Relaxed structures: In0.125Ga0.875As/InP on In0.5Ga0.5As(001)

Each layer is strained to the substrate's lattice, and an alloy is one quasirandom cell.

Bulk In0.125Ga0.875As, strained in its (001) plane (In0.125Ga0.875As), relaxed in r2SCAN+rVV10:
{"group": "C2", "cell": {"a": 11.738, "b": 11.738, "c": 11.109, "beta": 90.0}, "sites": [["As", "2a", 0, 0.2501, 0], ["As", "2a", 0, 0.7386, 0], ["As", "2b", 0, 0.2516, 0.5], ["As", "2b", 0, 0.7501, 0.5], ["As", "4c", 0.0009, 0.4991, 0.2523], ["As", "4c", 0.0056, 0.0055, 0.2569], ["As", "4c", 0.2441, 0.2452, 0.2594], ["As", "4c", 0.2446, 0.5057, 0.9926], ["As", "4c", 0.2493, 0.4991, 0.4976], ["As", "4c", 0.25, 0.75, 0.2499], ["Ga", "4c", 0.1231, 0.3752, 0.8728], ["Ga", "4c", 0.1232, 0.3748, 0.3771], ["Ga", "4c", 0.1248, 0.1269, 0.6234], ["Ga", "4c", 0.125, 0.6229, 0.6222], ["Ga", "4c", 0.125, 0.6228, 0.1265], ["Ga", "4c", 0.1252, 0.1271, 0.1279], ["Ga", "4c", 0.1269, 0.8751, 0.3771], ["In", "4c", 0.1269, 0.8753, 0.8731]]}

A superlattice of the two layers (24 As, 20 Ga, 28 In and 24 P atoms), relaxed in r2SCAN:
96
Lattice="8.3 0 0 0 8.3 0 0 0 34.3637" pbc="T T T"
Ga 0.02 4.173 0.688
Ga 4.131 4.171 0.703
In 0.022 8.286 0.689
Ga 4.128 8.279 0.707
As 6.228 4.245 2.021
As 2.074 4.152 2.109
As 6.133 8.204 2.098
As 2.164 0.001 2.187
Ga 2.093 2.091 3.518
In 6.211 2.093 3.502
Ga 2.091 6.211 3.513
Ga 6.207 6.208 3.501
As 0.091 2.074 4.945
As 4.151 6.211 4.897
As 8.298 6.225 4.871
As 4.062 2.084 4.973
Ga 0.017 4.164 6.271
Ga 4.134 4.163 6.278
Ga 0.016 8.286 6.276
Ga 4.133 8.284 6.284
As 6.226 0.001 7.637
As 6.213 4.149 7.612
As 2.087 4.164 7.637
As 2.072 8.288 7.663
Ga 2.087 2.093 9.002
Ga 6.211 2.091 8.997
Ga 2.087 6.21 8.998
Ga 6.209 6.21 8.991
As 8.299 2.166 10.329
As 0.009 6.139 10.303
As 4.15 2.074 10.402
As 4.136 6.227 10.377
Ga 0.015 4.169 11.755
Ga 4.137 4.167 11.759
In 0.018 8.288 11.774
Ga 4.134 8.284 11.77
As 6.226 4.239 13.089
As 2.078 4.151 13.166
As 6.127 8.21 13.179
As 2.173 0.004 13.255
Ga 2.099 2.097 14.588
In 6.208 2.099 14.592
Ga 2.096 6.207 14.579
Ga 6.205 6.203 14.572
As 8.299 6.222 15.911
As 0.103 2.077 16.005
As 4.152 6.199 15.956
As 4.052 2.095 16.051
In 0.019 8.274 17.545
In 0.02 4.174 17.551
In 4.133 4.174 17.599
In 4.133 8.273 17.557
P 6.239 4.153 19.023
P 2.072 8.277 19.047
P 6.23 8.295 19.007
P 2.063 4.17 19.064
In 2.072 2.07 20.502
In 6.23 2.07 20.491
In 2.072 6.227 20.541
In 6.23 6.227 20.501
P 4.154 2.074 21.968
P 8.298 2.072 21.975
P 4.161 6.225 21.985
P 8.29 6.226 21.992
In 4.154 0.003 23.45
In 8.297 0.003 23.453
In 4.154 4.146 23.451
In 8.297 4.145 23.453
P 2.075 0 24.918
P 6.226 0.001 24.923
P 2.075 4.149 24.923
P 6.226 4.148 24.928
In 2.072 2.071 26.394
In 6.228 2.071 26.394
In 2.072 6.228 26.394
In 6.228 6.228 26.395
P 4.152 2.063 27.856
P 8.298 2.07 27.871
P -0.001 6.229 27.876
P 4.151 6.236 27.861
In 4.153 0.003 29.348
In 4.153 4.146 29.304
In 8.296 4.146 29.34
In 8.296 0.003 29.356
P 2.077 0.012 30.824
P 6.222 0.004 30.841
P 2.095 4.138 30.777
P 6.204 4.146 30.795
In 2.096 6.203 32.244
In 2.098 2.097 32.291
In 6.201 2.097 32.298
In 6.199 6.204 32.286
P 0.002 2.182 33.736
P 0.02 6.122 33.692
P 4.146 2.076 33.827
P 4.124 6.224 33.783
